Relaxed surfaces of MnFe5Si4 (R-3m)

Miller indices refer to the conventional cell with roughly a = 3.9 Å, c = 23.8 Å. A slab's termination, or an adsorbate's site, needn't be the most stable one. Unless it was free, the lattice is the bulk crystal's, which may come from another functional.

A (11-20) slab (30 Fe, 6 Mn and 24 Si atoms, net moment 15.7 μB), relaxed in r2SCAN:
60
Lattice="6.7317 0 0 2.2439 7.9526 0 0 0 23.9963" pbc="T T F"
Mn 0 0 6.918
Fe 2.286 0.916 7.06
Si 4.52 1.466 7.107
Si 2.152 3.193 7.089
Fe 4.488 3.976 7.093
Si 6.824 4.76 7.089
Si 4.455 6.487 7.107
Fe 6.689 7.037 7.06
Fe 6.635 2.454 7.181
Fe 2.341 5.499 7.181
Mn 3.366 0 9.01
Si 1.133 1.542 9.046
Si 7.842 6.411 9.046
Fe 5.625 0.857 9.07
Fe 3.376 2.426 9.09
Fe 1.122 3.976 9.114
Fe 5.6 5.527 9.09
Fe 3.351 7.095 9.07
Si 5.604 3.21 9.159
Si 3.372 4.743 9.159
Mn 0 0 11.031
Fe 2.248 0.866 11.008
Si 4.5 1.525 11.014
Fe 6.741 2.424 11.047
Si 2.247 3.196 11.025
Fe 4.488 3.976 11.043
Si 6.728 4.757 11.025
Fe 2.235 5.529 11.047
Si 4.475 6.428 11.014
Fe 6.727 7.086 11.008
Fe 3.375 2.424 12.949
Fe 5.6 5.529 12.949
Mn 3.366 0 12.965
Fe 5.614 0.866 12.988
Si 1.135 1.525 12.983
Si 5.613 3.196 12.971
Fe 1.122 3.976 12.954
Si 3.362 4.757 12.971
Si 7.841 6.428 12.983
Fe 3.361 7.086 12.988
Si 2.238 3.21 14.838
Si 6.738 4.743 14.838
Fe 2.259 0.857 14.926
Si 4.499 1.542 14.95
Fe 6.741 2.426 14.906
Fe 4.488 3.976 14.883
Fe 2.234 5.527 14.906
Si 4.476 6.411 14.95
Fe 6.716 7.095 14.926
Mn 0 0 14.986
Fe 3.269 2.454 16.815
Fe 5.707 5.499 16.815
Fe 5.652 0.916 16.937
Si 1.155 1.466 16.889
Si 5.517 3.193 16.908
Fe 1.122 3.976 16.904
Si 3.458 4.76 16.908
Si 7.821 6.487 16.889
Fe 3.323 7.037 16.937
Mn 3.366 0 17.078

A (1 0 -1 10) slab (30 Fe, 6 Mn and 24 Si atoms, net moment 11 μB), relaxed in r2SCAN:
60
Lattice="3.8865 0 0 0 13.752 0 0 0 24.1456" pbc="T T F"
Si 1.943 0.178 7.112
Si 1.943 5.502 7.14
Mn 1.943 8.211 7.073
Fe 0 9.7 7.09
Fe 0 12.474 7.107
Fe 0 1.474 7.191
Si 1.943 2.837 7.18
Si 1.943 10.936 7.183
Fe 0 4.165 7.266
Fe 0 6.737 7.367
Fe 1.943 12.478 9.019
Fe 1.943 1.464 9.137
Si 0 8.323 9.082
Mn 0 11.019 9.07
Si 0 0.043 9.234
Si 0 2.814 9.163
Fe 1.943 4.162 9.203
Fe 1.943 6.865 9.192
Fe 1.943 9.585 9.184
Si 0 5.488 9.256
Si 1.943 11.042 10.992
Mn 1.943 0.016 11.066
Fe 0 1.459 11.064
Fe 0 4.185 11.115
Si 1.943 5.556 11.118
Fe 0 6.906 11.122
Si 1.943 8.257 11.106
Fe 0 9.615 11.118
Fe 0 12.338 11.124
Si 1.943 2.758 11.164
Si 0 0.032 12.981
Fe 1.943 4.204 13.021
Fe 1.943 6.928 13.028
Si 0 8.285 13.04
Fe 1.943 9.637 13.024
Si 0 10.986 13.028
Fe 1.943 12.358 13.03
Fe 1.943 1.332 13.082
Mn 0 2.774 13.08
Si 0 5.501 13.154
Si 1.943 2.748 14.912
Si 1.943 11.054 14.889
Fe 0 12.38 14.942
Fe 0 1.327 15.009
Fe 0 6.957 14.962
Fe 0 9.677 14.953
Si 1.943 13.729 14.982
Fe 0 4.065 15.127
Mn 1.943 5.524 15.075
Si 1.943 8.219 15.064
Fe 1.943 9.805 16.779
Fe 1.943 12.378 16.879
Fe 1.943 1.316 16.955
Si 0 2.613 17.034
Fe 1.943 4.069 17.038
Si 0 5.606 16.962
Si 0 11.041 17.005
Si 0 13.705 16.965
Fe 1.943 6.842 17.055
Mn 0 8.331 17.072

A (0001) slab (20 Fe, 4 Mn and 16 Si atoms, net moment 7.2 μB), relaxed in r2SCAN:
40
Lattice="3.8865 0 0 0 6.7317 0 0 0 30.1851" pbc="T T F"
Fe 0 0.122 7.472
Si 0 2.458 7.8
Si 1.943 5.44 7.847
Fe 1.943 1.082 8.582
Fe 0 4.537 8.648
Si 1.943 3.396 9.527
Si 0 6.701 9.738
Fe 0 2.26 10.157
Fe 1.943 5.596 10.245
Mn 1.943 1.133 11.082
Mn 0 4.476 11.1
Fe 1.943 3.367 11.979
Fe 0 6.729 12.029
Si 0 2.249 12.632
Si 1.943 5.604 12.664
Fe 1.943 1.127 13.54
Fe 0 4.482 13.544
Si 0 0.001 14.34
Si 1.943 3.365 14.318
Fe 0 2.248 15.091
Fe 1.943 5.606 15.094
Si 1.943 1.121 15.845
Si 0 4.489 15.867
Fe 1.943 3.371 16.641
Fe 0 6.726 16.645
Si 0 2.249 17.521
Si 1.943 5.605 17.553
Fe 1.943 1.125 18.156
Fe 0 4.486 18.206
Mn 1.943 3.378 19.085
Mn 0 6.721 19.103
Fe 0 2.257 19.94
Fe 1.943 5.594 20.028
Si 1.943 1.153 20.447
Si 0 4.458 20.658
Fe 1.943 3.317 21.537
Fe 0 0.04 21.603
Si 0 2.413 22.338
Si 1.943 5.396 22.386
Fe 1.943 1 22.713

A (10-17) slab (25 Fe, 5 Mn and 20 Si atoms, net moment 17.8 μB), relaxed in r2SCAN with the first 18 atoms held:
50
Lattice="3.8865 0 0 -1.9433 11.1769 0 0 0 26.0723" pbc="T T F"
Si 1.943 10.474 10.988
Fe 1.943 0.635 11.244
Si 0 2.056 11.417
Fe 1.943 3.318 11.748
Mn 0 4.73 11.93
Fe 1.943 6.143 12.112
Si 0 7.404 12.442
Fe 1.943 8.826 12.616
Si 0 10.163 12.871
Fe 0 0.324 13.127
Si 1.943 1.662 13.383
Fe 0 3 13.639
Si 1.943 4.421 13.812
Fe 0 5.683 14.143
Mn 1.943 7.095 14.325
Fe 0 8.508 14.506
Si 1.943 9.77 14.837
Fe 1.943 0.014 15.01
Mn 1.943 11.062 7.037
Fe 1.943 1.399 7.304
Si 0 2.603 7.63
Fe 1.943 4.129 7.788
Si 0 5.533 8.044
Fe 1.943 6.833 8.297
Si 0 8.203 8.527
Fe 1.943 9.464 8.869
Si 0 10.859 8.958
Fe 0 0.926 9.355
Mn 1.943 2.351 9.489
Fe 0 3.788 9.695
Si 1.943 5.038 10.099
Fe 0 6.479 10.224
Si 1.943 7.804 10.494
Fe 0 9.137 10.743
Si 0 1.356 15.256
Fe 1.943 2.68 15.492
Si 0 4.018 15.788
Fe 1.943 5.352 15.987
Si 0 6.753 16.203
Fe 1.943 8.036 16.52
Mn 0 9.455 16.748
Fe 1.943 10.934 17.098
Si 1.943 1.049 17.209
Fe 0 2.35 17.393
Si 1.943 3.69 17.699
Fe 0 5.021 17.906
Si 1.943 6.291 18.22
Fe 0 7.676 18.445
Si 1.943 9.028 18.648
Fe 0 10.434 18.886
